Relaxed crystal structures

Mg2MnWO6 (P21/c), relaxed in r2SCAN:
{"group": "P2_1/n", "cell": {"a": 5.137, "b": 5.315, "c": 7.757, "beta": 89.83}, "sites": [["Mg", "4e", 0.9967, 0.0442, 0.2275], ["Mn", "2c", 0, 0.5, 0], ["W", "2b", 0.5, 0, 0], ["O", "4e", 0.1318, 0.4041, 0.2744], ["O", "4e", 0.6604, 0.2967, 0.0966], ["O", "4e", 0.1832, 0.1724, 0.9538]]}

Li2Fe2W3O12 (Pbcn), relaxed in r2SCAN:
{"group": "Pbcn", "cell": {"a": 12.878, "b": 9.509, "c": 9.349}, "sites": [["Li", "8d", 0.19, 0.2242, 0.2365], ["Fe", "8d", 0.1243, 0.2529, 0.5378], ["W", "4c", 0, 0.4657, 0.25], ["W", "8d", 0.1421, 0.0943, 0.9002], ["O", "8d", 0.0113, 0.1374, 0.9305], ["O", "8d", 0.0648, 0.4269, 0.6237], ["O", "8d", 0.094, 0.3548, 0.3337], ["O", "8d", 0.1642, 0.0927, 0.3957], ["O", "8d", 0.1802, 0.1701, 0.7342], ["O", "8d", 0.2171, 0.171, 0.0406]]}

Mg2MnWO6 (P-1), relaxed in r2SCAN:
{"group": "P-1", "cell": {"a": 6.112, "b": 6.038, "c": 6.068, "alpha": 91.43, "beta": 92.07, "gamma": 90.95}, "sites": [["Mn", "2i", 0.25, 0.4361, 0.943], ["Mg", "2i", 0.9365, 0.2508, 0.438], ["Mg", "2i", 0.4357, 0.9393, 0.2485], ["W", "1a", 0, 0, 0], ["W", "1h", 0.5, 0.5, 0.5], ["O", "2i", 0.4274, 0.5841, 0.2014], ["O", "2i", 0.202, 0.4243, 0.5544], ["O", "2i", 0.5687, 0.2011, 0.4176], ["O", "2i", 0.2985, 0.0851, 0.9518], ["O", "2i", 0.951, 0.2979, 0.102], ["O", "2i", 0.0925, 0.9423, 0.298]]}
